Relaxed structures from a DFT study of an O vacancy holding one H in amorphous In-Ga oxide (In:Ga = 3:1)

They can include metastable forms and reference structures, such as a clean host or a free molecule. Learned potentials proposed many of the starting structures, and made any amorphous part.

A periodic cell (Ga18HIn54O107, charge +1), relaxed in HSE06:
180
Lattice="13.2629 0 0 0 13.2629 0 0 0 13.2629" pbc="T T T"
O 8.467 5.965 0.008
O 9.095 1.269 0.077
Ga 2.003 3.403 0.148
O 4.302 10.066 0.175
O 1.577 1.457 0.283
O 5.214 7.477 0.351
Ga 7.323 1.508 0.5
O 10.602 8.722 0.452
O 12.276 11.665 0.832
O 4.042 12.745 0.812
O 7.719 9.034 0.943
O 9.478 11.359 1.034
O 0.586 4.157 1.123
In 7.282 4.76 1.163
In 11.949 5.049 1.151
O 1.036 9.193 1.199
In 2.532 10.805 1.186
In 3.961 6.135 1.269
In 10.345 2.213 1.403
In 9.095 7.52 1.512
In 5.658 9.182 1.574
O 6.314 11.344 1.632
O 2 6.618 1.669
In 11.2 10.113 1.925
O 2.897 3.111 1.977
O 5.404 4.903 2.03
O 10.563 6.196 2.14
O 6.848 1.041 2.189
O 8.563 3.426 2.179
O 1.388 12.262 2.342
O 11.392 3.543 2.444
In 1.705 1.403 2.467
Ga 12.817 12.481 2.461
In 5.249 12.963 2.499
In 8.123 10.7 2.551
O 12.938 0.985 2.84
O 7.853 6.264 2.795
In 0.611 7.887 2.838
In 1.443 4.677 2.965
O 4.585 7.714 3.02
O 9.584 9.207 3.004
O 3.448 10.473 3.094
O 10.057 1.295 3.289
In 4.548 3.5 3.259
O 11.35 11.782 3.29
O 3.418 0.491 3.501
In 9.618 4.953 3.477
O 12.375 9.165 3.53
O 13.235 6.028 3.568
O 6.609 9.383 3.553
In 7.915 2.053 3.798
In 6.367 7.027 3.988
O 0.851 2.969 4.07
Ga 3.538 8.842 4.077
Ga 10.087 12.876 4.112
In 12.015 2.376 4.189
O 3.153 4.699 4.244
In 2.37 11.939 4.193
O 8.544 11.916 4.173
O 5.709 2.244 4.336
O 1.768 8.581 4.405
O 5.69 12.279 4.459
In 10.609 9.006 4.779
O 8.399 3.858 4.891
O 11.075 4.224 4.893
Ga 5.993 10.465 4.906
O 5.734 5.217 5.031
O 10.192 6.918 5.035
O 0.576 11.491 5.106
In 4.524 0.809 5.347
In 12.146 6.022 5.418
Ga 0.299 9.626 5.409
O 8.488 1.051 5.536
O 4.438 9.633 5.521
O 11.043 0.071 5.635
Ga 3.976 5.247 5.823
O 3.699 7.079 5.94
O 6.94 7.583 5.904
Ga 7.053 4.412 6.03
O 13.012 7.803 6.018
In 7.269 12.738 6.014
In 1.23 3.177 6.125
O 11.849 10.175 6.125
O 3.132 12.431 6.061
O 2.871 1.874 6.203
O 12.518 2.436 6.332
O 9.408 9.246 6.493
O 6.931 10.679 6.468
O 1.236 5.219 6.646
In 1.718 7.411 6.613
In 9.99 3.995 6.651
In 8.883 7.194 6.677
In 12.499 12.219 6.666
In 5.293 8.155 6.949
O 1.598 9.522 6.88
O 5.622 0.309 7.012
Ga 9.808 0.624 7.002
O 6.455 3.182 7.236
O 8.297 5.239 7.172
O 11.307 5.461 7.313
In 3.196 10.685 7.308
Ga 2.549 0.508 7.433
O 8.743 12.416 7.485
Ga 8.516 10.501 7.581
O 0.74 0.207 7.791
O 9.501 2.36 7.798
In 4.442 3.489 7.819
In 11.405 9.361 8.018
O 11.25 0.24 8.226
O 5.069 6.548 8.319
O 4.667 9.6 8.271
In 12.581 1.887 8.362
O 1.16 3.019 8.371
O 9.986 7.526 8.478
Ga 1.356 5.063 8.565
H 4.13 6.613 8.584
O 2.058 6.908 8.617
O 12.575 11.151 8.566
O 3.103 12.356 8.621
O 3.76 1.682 8.711
O 7.484 9.063 8.784
In 7.705 2.847 8.868
Ga 11.582 6.358 8.909
O 9.858 10.441 8.947
In 5.06 13.238 9.01
O 12.513 7.989 9.096
O 12.992 5.159 9.404
O 6.496 11.764 9.359
Ga 6.034 10.007 9.468
In 0.999 12.144 9.511
O 2.904 4.522 9.672
Ga 8.728 8.041 9.732
O 6.685 1.241 9.841
O 5.887 3.805 9.825
O 1.852 10.227 9.791
In 10.959 12.032 9.802
In 6.079 5.82 9.968
In 1.158 8.226 9.978
In 2.379 2.52 10.132
O 7.959 6.397 10.245
O 12.091 2.217 10.363
O 8.836 3.403 10.587
O 1.681 0.627 10.716
O 10.986 6.143 10.735
In 7.663 12.862 10.763
O 9.664 0.139 10.914
O 5.222 9.458 11.006
O 12.762 12.541 11
O 4.541 6.469 11.125
O 4.345 12.303 11.234
Ga 2.96 5.507 11.25
O 1.327 6.361 11.33
O 9.442 8.49 11.314
In 3.263 10.493 11.274
In 10.294 2.172 11.419
In 5.75 2.414 11.444
In 12.794 4.872 11.436
In 9.269 5.228 11.54
O 1.014 3.342 11.719
O 13.169 8.92 11.727
O 3.76 2.172 11.757
O 2.738 8.484 11.845
O 10.79 10.999 11.802
In 0.04 1.302 11.899
In 11.354 7.907 11.923
Ga 4.557 8.095 12.035
O 7.47 11.192 11.955
In 13.033 10.91 12.308
In 3.026 0.283 12.422
O 6.478 0.511 12.444
O 10.985 4.028 12.548
O 1.833 11.503 12.567
In 8.97 9.971 12.679
In 5.659 11.746 12.888
O 3.187 4.819 12.956
O 12.57 6.475 13.02
In 10.427 12.687 13.01
O 11.571 1.189 13.059
O 6.761 3.162 13.11
In 1.181 7.604 13.075

A periodic cell (Ga18HIn54O107, charge +1), relaxed in r2SCAN:
180
Lattice="13.2629 0 0 0 13.2629 0 0 0 13.2629" pbc="T T T"
O 8.421 6.029 0.004
O 9.11 1.265 0.061
Ga 2.058 3.38 0.079
O 4.336 9.994 0.146
O 1.588 1.426 0.205
O 5.245 7.459 0.362
Ga 7.338 1.485 0.476
O 10.615 8.739 0.476
O 4.037 12.702 0.773
O 7.702 9.079 0.949
O 0.674 4.202 1.038
O 12.34 11.685 0.988
O 1.012 9.261 1.128
In 2.588 10.795 1.121
O 9.457 11.39 1.087
In 10.343 2.477 1.217
In 7.269 4.79 1.155
In 3.978 6.124 1.289
In 12.126 5.248 1.44
In 9.061 7.55 1.481
O 2.016 6.681 1.598
In 5.636 9.161 1.632
O 6.313 11.331 1.613
In 11.172 10.153 1.937
O 2.881 2.994 1.955
O 5.389 4.826 2
O 6.847 1.073 2.178
O 8.615 3.52 2.174
O 10.509 6.242 2.173
In 1.736 1.228 2.346
O 1.498 12.237 2.287
O 11.594 3.501 2.362
In 5.284 12.946 2.469
In 8.101 10.694 2.589
In 0.635 7.92 2.749
O 7.8 6.309 2.788
In 1.463 4.605 2.93
Ga 12.95 12.284 2.886
O 4.584 7.656 3.04
O 9.568 9.199 3.022
O 13.083 0.839 3.09
O 3.486 10.345 3.068
O 10.066 1.343 3.179
In 4.553 3.398 3.206
O 13.175 6.026 3.384
O 11.265 11.742 3.383
O 3.494 0.468 3.491
O 12.402 9.191 3.525
In 9.512 5.107 3.574
O 6.6 9.362 3.598
In 7.962 2.095 3.758
In 11.926 2.328 4.114
O 0.719 3.074 4.143
O 3.189 4.736 4.104
In 6.377 7.059 4.058
Ga 10.052 12.957 4.086
Ga 3.538 8.737 4.15
In 2.504 11.87 4.157
O 8.514 11.968 4.17
O 5.737 2.233 4.364
O 1.734 8.51 4.389
O 5.668 12.201 4.456
O 0.497 11.569 4.742
O 11.054 4.255 4.807
In 10.596 8.973 4.787
O 8.357 3.867 4.9
O 10.117 6.876 5.024
Ga 5.969 10.39 4.996
O 5.724 5.234 5.053
Ga 0.21 9.697 5.24
In 4.606 0.736 5.331
In 12.154 6.006 5.408
O 8.531 1.065 5.506
O 11.075 0.2 5.579
O 4.392 9.604 5.589
Ga 3.925 5.252 5.727
O 3.622 7.096 5.877
O 6.946 7.635 5.965
O 12.845 7.895 5.96
In 7.331 12.702 5.964
O 2.791 1.93 6.068
In 0.96 3.282 6.148
Ga 7.035 4.416 6.075
O 11.835 10.298 6.065
O 3.091 12.466 6.066
O 12.231 2.594 6.445
In 1.606 7.506 6.542
O 9.475 9.204 6.548
O 6.967 10.666 6.497
H 3.305 2.579 6.589
In 10.097 3.911 6.647
O 0.973 5.348 6.552
In 8.869 7.128 6.748
O 1.501 9.658 6.714
In 12.455 12.269 6.653
O 5.68 0.266 6.991
Ga 9.817 0.645 7.001
In 5.221 7.923 7.092
O 8.351 5.136 7.222
O 6.334 3.227 7.271
O 11.283 5.494 7.309
Ga 2.551 0.492 7.448
In 3.184 10.627 7.351
O 8.812 12.384 7.44
Ga 8.536 10.479 7.603
O 0.723 0.252 7.713
O 9.482 2.329 7.838
In 11.424 9.349 7.952
In 4.55 4.108 8.086
O 5.399 6.15 8.135
O 11.262 0.208 8.215
O 1.13 3.101 8.281
O 4.655 9.503 8.314
In 12.52 1.908 8.397
O 3.68 1.692 8.544
Ga 1.266 5.145 8.526
O 1.939 6.94 8.52
O 9.989 7.502 8.52
O 12.579 11.146 8.545
O 3.107 12.329 8.624
In 7.673 2.939 8.836
O 7.504 9.067 8.799
Ga 11.554 6.346 8.939
In 5.058 0.044 8.985
O 9.875 10.401 8.98
O 12.496 7.983 9.087
O 6.497 11.791 9.3
O 12.947 5.13 9.441
Ga 6.054 10.028 9.444
In 0.977 12.13 9.483
O 2.897 4.57 9.619
O 1.898 10.19 9.597
O 6.652 1.297 9.823
Ga 8.772 8.099 9.768
In 10.96 12.001 9.844
O 5.845 3.93 9.911
In 2.39 2.537 10.042
In 6.131 5.999 10.02
In 1.14 8.227 9.968
O 8.037 6.453 10.313
O 12.08 2.263 10.37
O 1.675 0.642 10.617
O 8.772 3.414 10.569
In 7.657 12.893 10.723
O 11.004 6.125 10.797
O 9.658 0.143 10.853
O 5.253 9.522 11.013
O 12.785 12.516 11.01
O 4.515 6.601 11.098
In 3.273 10.52 11.11
Ga 2.999 5.551 11.225
O 4.376 12.321 11.17
O 1.338 6.362 11.301
O 9.485 8.557 11.341
In 10.237 2.142 11.362
In 5.759 2.459 11.45
In 12.758 4.837 11.509
In 9.263 5.203 11.584
O 3.747 2.179 11.699
O 1.038 3.339 11.666
O 13.173 8.949 11.707
O 2.72 8.555 11.789
In 0.047 1.29 11.861
O 10.811 11.063 11.9
O 7.482 11.196 11.898
In 11.366 7.911 11.95
Ga 4.545 8.199 12.103
In 3.039 0.264 12.347
O 6.46 0.505 12.432
In 13.045 10.923 12.428
O 1.877 11.505 12.473
O 10.836 3.929 12.576
In 8.986 10.033 12.698
In 5.673 11.698 12.841
O 3.254 4.803 12.912
O 11.604 1.227 13.037
In 1.204 7.627 13.028
O 6.803 3.162 13.109
O 12.583 6.472 13.063
In 10.509 12.737 13.172

A periodic cell (Ga18HIn54O107, charge +1), relaxed in HSE06:
180
Lattice="13.2629 0 0 0 13.2629 0 0 0 13.2629" pbc="T T T"
O 9.124 1.254 0.035
Ga 1.993 3.389 0.123
O 1.6 1.428 0.193
O 4.336 10.022 0.151
Ga 7.354 1.485 0.447
O 5.214 7.469 0.372
O 10.601 8.735 0.479
O 4.033 12.745 0.782
O 7.705 9.069 0.934
O 12.328 11.673 0.988
O 0.646 4.201 1.117
In 7.243 4.78 1.11
O 1.015 9.253 1.127
In 2.582 10.783 1.13
O 9.453 11.383 1.076
In 10.355 2.5 1.15
In 3.962 6.132 1.303
In 12.138 5.308 1.481
In 9.051 7.548 1.486
O 2.015 6.697 1.595
In 5.649 9.168 1.61
O 6.312 11.334 1.603
In 11.179 10.157 1.936
O 2.829 2.966 2.023
O 5.366 4.805 1.96
O 6.873 1.033 2.142
O 8.589 3.478 2.078
O 10.48 6.242 2.195
In 1.795 1.128 2.287
O 11.506 3.57 2.349
O 1.469 12.199 2.304
In 5.289 12.94 2.47
In 8.099 10.705 2.564
O 7.778 6.294 2.758
In 0.66 7.955 2.761
In 1.444 4.58 2.993
O 4.601 7.665 3.042
O 9.568 9.232 3.002
O 3.51 10.378 3.05
Ga 12.946 12.308 2.966
O 13.165 0.869 3.149
O 10.126 1.355 3.158
In 4.53 3.42 3.204
O 13.172 6.064 3.353
O 11.255 11.767 3.387
O 3.485 0.407 3.484
In 9.467 5.01 3.483
O 12.395 9.192 3.534
O 6.606 9.37 3.574
In 7.939 2.069 3.698
In 6.383 7.054 4.049
In 11.913 2.381 4.054
O 3.192 4.758 4.105
Ga 3.568 8.773 4.126
Ga 10.029 12.994 4.116
In 2.492 11.842 4.164
O 8.54 11.92 4.167
O 5.686 2.187 4.292
O 0.579 3.227 4.285
O 1.773 8.585 4.35
O 5.692 12.211 4.444
O 8.259 3.843 4.749
O 10.991 4.302 4.802
In 10.548 9.125 4.785
O 0.496 11.547 4.772
O 10.128 7.035 5.006
Ga 5.996 10.395 4.98
O 5.726 5.262 5.07
In 4.575 0.732 5.314
In 12.03 6.125 5.266
Ga 0.254 9.641 5.261
O 8.589 1.008 5.391
O 11.09 0.151 5.615
O 4.415 9.621 5.564
Ga 3.912 5.255 5.742
O 3.64 7.101 5.907
O 6.951 7.665 5.943
O 13.005 7.813 5.911
In 7.335 12.716 5.927
Ga 7.09 4.431 6.029
O 3.101 12.461 6.05
O 2.74 1.919 6.074
O 11.882 10.225 6.102
In 0.883 3.313 6.27
O 12.142 2.647 6.549
O 6.963 10.698 6.492
H 3.253 2.559 6.597
In 1.668 7.485 6.624
O 9.466 9.279 6.573
In 10.233 3.936 6.718
O 1.326 5.282 6.714
In 8.881 7.196 6.706
O 1.553 9.638 6.731
In 12.459 12.223 6.668
O 5.698 0.305 6.946
Ga 9.836 0.641 7.003
O 8.467 5.177 7.061
In 5.245 7.904 7.091
O 6.411 3.275 7.263
O 11.407 5.56 7.257
In 3.232 10.628 7.307
Ga 2.534 0.473 7.442
O 8.771 12.431 7.438
Ga 8.505 10.528 7.629
O 0.716 0.19 7.71
O 9.448 2.332 7.773
In 4.605 4.111 8.049
In 11.37 9.384 8.008
O 11.253 0.193 8.233
O 5.439 6.162 8.16
O 4.671 9.492 8.278
In 12.529 1.843 8.439
O 1.093 2.99 8.359
O 3.672 1.645 8.53
O 9.981 7.507 8.505
Ga 1.357 5.195 8.62
O 1.97 7.014 8.621
O 12.56 11.146 8.563
O 3.121 12.296 8.598
In 7.68 2.874 8.827
O 7.508 9.082 8.82
In 5.066 0.033 8.92
Ga 11.599 6.377 8.916
O 9.85 10.464 8.994
O 12.494 8.021 9.078
O 6.464 11.777 9.306
O 12.985 5.157 9.443
Ga 6.032 10.011 9.449
In 0.977 12.114 9.489
O 2.892 4.55 9.657
O 1.863 10.213 9.698
O 6.642 1.268 9.805
Ga 8.758 8.073 9.768
O 5.841 3.902 9.892
In 10.956 12.025 9.871
In 2.399 2.506 10.033
In 6.119 5.959 10.045
In 1.111 8.266 10.013
O 8.02 6.441 10.324
O 12.055 2.224 10.388
O 8.781 3.41 10.525
O 1.662 0.629 10.627
In 7.638 12.863 10.719
O 9.614 0.157 10.797
O 11.007 6.125 10.776
O 5.214 9.472 10.991
O 12.789 12.505 11.018
O 4.52 6.535 11.148
In 3.264 10.504 11.172
O 4.361 12.287 11.202
In 10.209 2.115 11.341
Ga 2.98 5.519 11.271
O 1.333 6.35 11.339
O 9.497 8.574 11.319
In 5.755 2.428 11.422
In 12.746 4.837 11.497
O 3.761 2.141 11.649
In 9.268 5.185 11.56
O 1.003 3.338 11.699
O 13.141 8.941 11.739
O 2.713 8.535 11.826
In 0.039 1.289 11.859
O 10.792 11.099 11.91
O 7.455 11.178 11.9
In 11.345 7.894 11.968
Ga 4.532 8.162 12.09
In 3.042 0.258 12.331
O 6.473 0.498 12.413
In 13.041 10.926 12.434
O 10.808 3.894 12.528
O 1.863 11.503 12.513
In 8.983 10.039 12.686
In 5.664 11.718 12.852
O 3.217 4.772 12.957
In 1.19 7.617 13.044
O 11.619 1.212 13.058
O 6.79 3.147 13.07
O 12.562 6.451 13.059
In 10.539 12.73 13.223
O 8.436 6 13.255

A periodic cell (Ga18HIn54O107, charge +1), relaxed in r2SCAN:
180
Lattice="13.2629 0 0 0 13.2629 0 0 0 13.2629" pbc="T T T"
O 8.41 6.02 0.032
O 9.1 1.262 0.143
O 4.356 10.005 0.103
O 1.54 1.4 0.188
O 5.233 7.48 0.418
Ga 7.317 1.508 0.514
O 10.596 8.743 0.486
O 0.623 4.231 0.824
O 4.065 12.68 0.79
O 7.697 9.101 0.957
O 12.354 11.67 1
O 1.059 9.243 1.13
In 2.603 10.803 1.112
O 9.464 11.406 1.106
In 7.244 4.776 1.185
In 10.345 2.416 1.325
In 12.053 5.216 1.377
In 4.021 6.112 1.393
In 9.042 7.559 1.493
O 2.026 6.641 1.615
In 5.619 9.208 1.652
O 6.312 11.374 1.656
O 2.808 3.039 1.831
In 11.16 10.161 1.94
O 5.369 4.715 2.052
O 6.734 1.213 2.224
O 8.625 3.54 2.229
O 10.498 6.246 2.193
O 1.531 12.248 2.259
In 1.664 1.264 2.357
O 11.666 3.461 2.371
In 8.094 10.704 2.616
In 5.265 12.988 2.597
In 1.436 4.574 2.75
In 0.618 7.894 2.733
O 7.778 6.31 2.785
Ga 13.002 12.224 2.944
O 3.535 10.327 3.02
O 13.012 0.795 3.07
In 4.44 3.18 3.121
O 4.558 7.616 3.063
O 9.57 9.201 3.051
O 10.021 1.367 3.245
O 13.153 5.984 3.301
O 3.479 0.66 3.381
O 11.274 11.719 3.406
O 12.416 9.195 3.498
In 9.484 5.119 3.586
O 6.612 9.311 3.589
In 7.94 2.144 3.821
O 0.844 2.999 4.034
Ga 10.063 12.938 4.046
O 3.153 4.65 4.087
In 6.392 7.113 4.059
Ga 3.504 8.753 4.1
In 2.667 12.007 4.076
O 8.47 12.061 4.136
In 12.001 2.32 4.163
O 1.713 8.5 4.387
O 5.776 2.43 4.454
O 5.616 12.064 4.454
O 0.565 11.57 4.659
O 11.027 4.192 4.828
In 10.666 8.93 4.786
O 8.361 3.948 4.981
O 10.066 6.835 5.047
Ga 5.936 10.319 5.004
H 1.484 5.351 5.133
O 5.733 5.352 5.122
Ga 0.267 9.754 5.214
In 12.106 5.959 5.327
O 10.973 0.227 5.585
O 8.31 1.15 5.621
O 4.416 9.419 5.581
Ga 3.949 5.17 5.699
O 12.759 7.857 5.897
In 7.158 12.697 5.903
O 0.969 5.301 5.957
O 3.508 6.961 5.964
O 6.943 7.657 5.99
O 2.829 1.699 6.142
In 1.25 3.077 6.092
Ga 7.034 4.546 6.118
O 11.892 10.318 6.06
O 2.992 12.023 6.051
In 4.927 1.915 6.261
O 12.506 2.491 6.341
In 1.514 7.473 6.531
O 9.514 9.241 6.516
O 6.954 10.641 6.487
In 10.009 4.009 6.659
In 12.361 12.301 6.674
In 8.838 7.214 6.77
O 1.418 9.555 6.783
Ga 9.696 0.665 6.982
In 5.157 7.855 7.046
Ga 2.471 0.177 7.077
O 5.554 0.19 7.056
O 6.335 3.253 7.258
O 8.308 5.208 7.325
O 11.389 5.432 7.327
O 8.701 12.414 7.402
In 3.12 10.495 7.468
O 0.681 0.207 7.649
Ga 8.542 10.521 7.557
O 9.492 2.386 7.831
In 11.462 9.364 7.945
O 11.198 0.233 8.192
In 4.52 4.171 8.235
O 5.4 6.147 8.186
In 12.515 1.931 8.329
O 1.219 3.229 8.269
O 4.669 9.433 8.323
O 1.809 6.779 8.468
O 10.041 7.521 8.495
O 12.585 11.162 8.579
O 3.081 12.453 8.569
O 4.076 2.019 8.727
O 7.549 9.077 8.781
In 7.714 2.974 8.903
Ga 1.304 5.047 8.892
O 9.896 10.444 8.93
Ga 11.575 6.341 8.959
In 5.017 0.058 9.08
O 12.547 7.973 9.056
O 6.476 11.795 9.331
Ga 6.079 10.017 9.414
O 1.989 10.193 9.538
In 1.004 12.168 9.463
O 12.891 5.068 9.554
O 2.972 4.58 9.77
Ga 8.837 8.152 9.755
O 6.721 1.322 9.854
In 10.973 12.026 9.854
In 2.488 2.474 10.025
O 5.991 3.994 9.96
In 6.215 6.071 10.049
In 1.169 8.226 9.956
O 12.101 2.2 10.315
O 8.116 6.51 10.328
O 1.728 0.63 10.608
O 8.885 3.459 10.589
In 7.675 12.899 10.728
O 11.016 6.201 10.819
O 9.677 0.156 10.902
O 5.286 9.524 10.997
O 12.819 12.531 11.007
O 4.593 6.64 11.131
In 3.319 10.526 11.125
O 4.375 12.366 11.16
Ga 3.089 5.606 11.33
O 1.385 6.358 11.286
O 9.529 8.641 11.321
In 10.295 2.163 11.395
In 5.752 2.473 11.456
O 1.087 3.316 11.577
In 12.795 4.846 11.637
In 9.31 5.247 11.618
O 13.215 8.975 11.682
In 0.067 1.291 11.83
O 3.736 2.216 11.823
O 2.746 8.547 11.756
O 10.836 11.075 11.905
O 7.492 11.234 11.937
In 11.392 7.968 11.958
Ga 4.588 8.238 12.14
In 3.038 0.259 12.404
In 13.059 10.944 12.432
O 6.463 0.535 12.451
O 1.898 11.493 12.453
O 10.928 4.006 12.615
In 8.984 10.052 12.72
In 5.696 11.757 12.89
O 11.594 1.255 13.008
O 3.295 4.833 12.97
In 1.239 7.634 13.028
O 6.835 3.18 13.097
O 12.604 6.548 13.091
Ga 2.103 3.349 13.244
In 10.511 12.747 13.17

A periodic cell (Ga18HIn54O107, charge +1), relaxed in HSE06:
180
Lattice="13.2629 0 0 0 13.2629 0 0 0 13.2629" pbc="T T T"
Ga 2.067 3.363 0.021
O 8.432 5.998 0.03
O 4.363 10.03 0.094
O 9.116 1.249 0.172
O 1.563 1.408 0.173
O 5.215 7.512 0.407
Ga 7.33 1.494 0.522
O 10.597 8.742 0.487
O 4.075 12.713 0.781
O 0.637 4.228 0.907
O 7.715 9.093 0.948
O 12.343 11.657 0.973
O 1.059 9.229 1.123
In 2.6 10.783 1.094
O 9.467 11.395 1.093
In 7.269 4.767 1.177
In 10.347 2.418 1.325
In 12.097 5.255 1.435
In 4.017 6.146 1.377
In 9.052 7.557 1.492
O 2.033 6.664 1.597
In 5.643 9.22 1.626
O 6.318 11.369 1.646
O 2.817 2.996 1.883
In 11.169 10.165 1.938
O 5.379 4.752 1.998
O 6.757 1.185 2.232
O 8.625 3.528 2.231
O 10.487 6.231 2.187
O 1.526 12.211 2.227
In 1.75 1.17 2.306
O 11.65 3.48 2.355
In 8.105 10.708 2.603
In 5.273 12.974 2.601
In 0.643 7.91 2.741
In 1.45 4.559 2.802
O 7.792 6.308 2.786
O 9.585 9.216 3.048
O 3.538 10.31 2.994
Ga 13.026 12.236 2.966
O 13.121 0.811 3.124
In 4.469 3.274 3.113
O 4.582 7.608 3.055
O 10.079 1.381 3.266
O 13.174 6.005 3.302
O 3.473 0.543 3.401
O 11.294 11.752 3.374
O 12.41 9.183 3.493
In 9.49 5.116 3.587
O 6.629 9.303 3.561
In 7.946 2.14 3.813
In 6.407 7.118 4.049
In 12.032 2.357 4.14
O 0.796 3.101 4.133
O 3.175 4.698 4.072
Ga 3.527 8.746 4.078
In 2.66 11.94 4.072
O 8.492 12.054 4.113
Ga 10.073 12.944 4.052
O 5.743 2.436 4.429
O 1.743 8.498 4.379
O 5.654 12.041 4.44
O 0.592 11.512 4.62
O 11.033 4.216 4.832
In 10.674 8.941 4.78
O 8.362 3.937 4.961
O 10.091 6.857 5.045
Ga 5.965 10.299 4.988
O 5.745 5.357 5.115
H 1.471 5.329 5.174
Ga 0.28 9.727 5.226
In 12.114 5.972 5.34
O 4.451 9.392 5.546
O 10.953 0.169 5.62
O 8.306 1.125 5.581
Ga 3.964 5.175 5.704
O 12.808 7.851 5.875
In 7.145 12.694 5.892
O 0.97 5.311 6.001
O 3.516 6.952 5.997
O 6.95 7.655 5.981
O 2.982 12 6.049
Ga 7.045 4.542 6.105
O 11.916 10.308 6.079
O 2.804 1.708 6.168
In 4.9 1.939 6.241
In 1.212 3.077 6.158
O 12.467 2.487 6.374
In 1.535 7.465 6.547
O 9.533 9.25 6.515
O 6.977 10.64 6.467
In 10.02 4.018 6.658
In 12.319 12.285 6.729
In 8.853 7.228 6.75
O 1.448 9.536 6.784
O 5.548 0.226 7.031
Ga 9.675 0.66 6.979
In 5.167 7.851 7.036
Ga 2.451 0.16 7.053
O 6.338 3.259 7.251
O 8.328 5.229 7.277
O 11.377 5.45 7.33
O 8.665 12.43 7.402
In 3.113 10.5 7.484
O 0.662 0.186 7.64
Ga 8.546 10.532 7.55
O 9.457 2.391 7.792
In 11.445 9.382 7.964
O 11.171 0.233 8.214
In 4.522 4.164 8.24
O 5.387 6.153 8.198
In 12.496 1.905 8.339
O 1.196 3.236 8.309
O 4.683 9.448 8.279
O 1.78 6.788 8.491
O 10.011 7.529 8.499
O 12.581 11.171 8.603
O 3.07 12.463 8.559
O 4.07 2.033 8.732
O 7.557 9.113 8.801
In 7.699 2.943 8.897
Ga 1.289 5.057 8.926
O 9.908 10.487 8.906
In 5.009 0.079 9.049
Ga 11.556 6.361 8.96
O 12.53 7.99 9.048
O 6.44 11.813 9.34
Ga 6.066 10.031 9.403
In 1.004 12.176 9.467
O 12.872 5.094 9.572
O 1.98 10.2 9.553
O 2.963 4.579 9.779
Ga 8.812 8.14 9.769
O 6.709 1.316 9.857
In 10.964 12.041 9.875
In 2.492 2.481 10.037
O 5.994 3.986 9.959
In 1.146 8.233 9.964
In 6.19 6.056 10.053
O 12.096 2.178 10.312
O 8.075 6.522 10.361
O 1.715 0.647 10.607
O 8.878 3.446 10.565
In 7.656 12.891 10.73
O 10.98 6.217 10.818
O 9.646 0.169 10.886
O 5.246 9.507 10.959
O 12.828 12.527 11.008
In 3.309 10.528 11.137
O 4.587 6.613 11.158
O 4.361 12.357 11.164
Ga 3.073 5.592 11.347
O 1.387 6.371 11.289
O 9.539 8.671 11.306
In 10.289 2.152 11.382
In 5.767 2.468 11.459
O 1.06 3.331 11.612
In 12.745 4.833 11.63
In 9.294 5.228 11.598
O 13.188 8.967 11.69
In 0.064 1.295 11.829
O 3.762 2.197 11.788
O 2.733 8.555 11.769
O 10.821 11.104 11.898
O 7.47 11.227 11.935
In 11.373 7.955 11.972
Ga 4.571 8.237 12.12
In 3.05 0.264 12.384
In 13.054 10.943 12.419
O 6.481 0.532 12.45
O 10.908 3.972 12.549
O 1.89 11.489 12.453
In 8.978 10.061 12.711
In 5.686 11.776 12.892
O 11.597 1.244 13.002
O 3.273 4.818 12.987
In 1.224 7.628 13.025
O 6.841 3.163 13.105
O 12.595 6.511 13.079
In 10.532 12.74 13.193
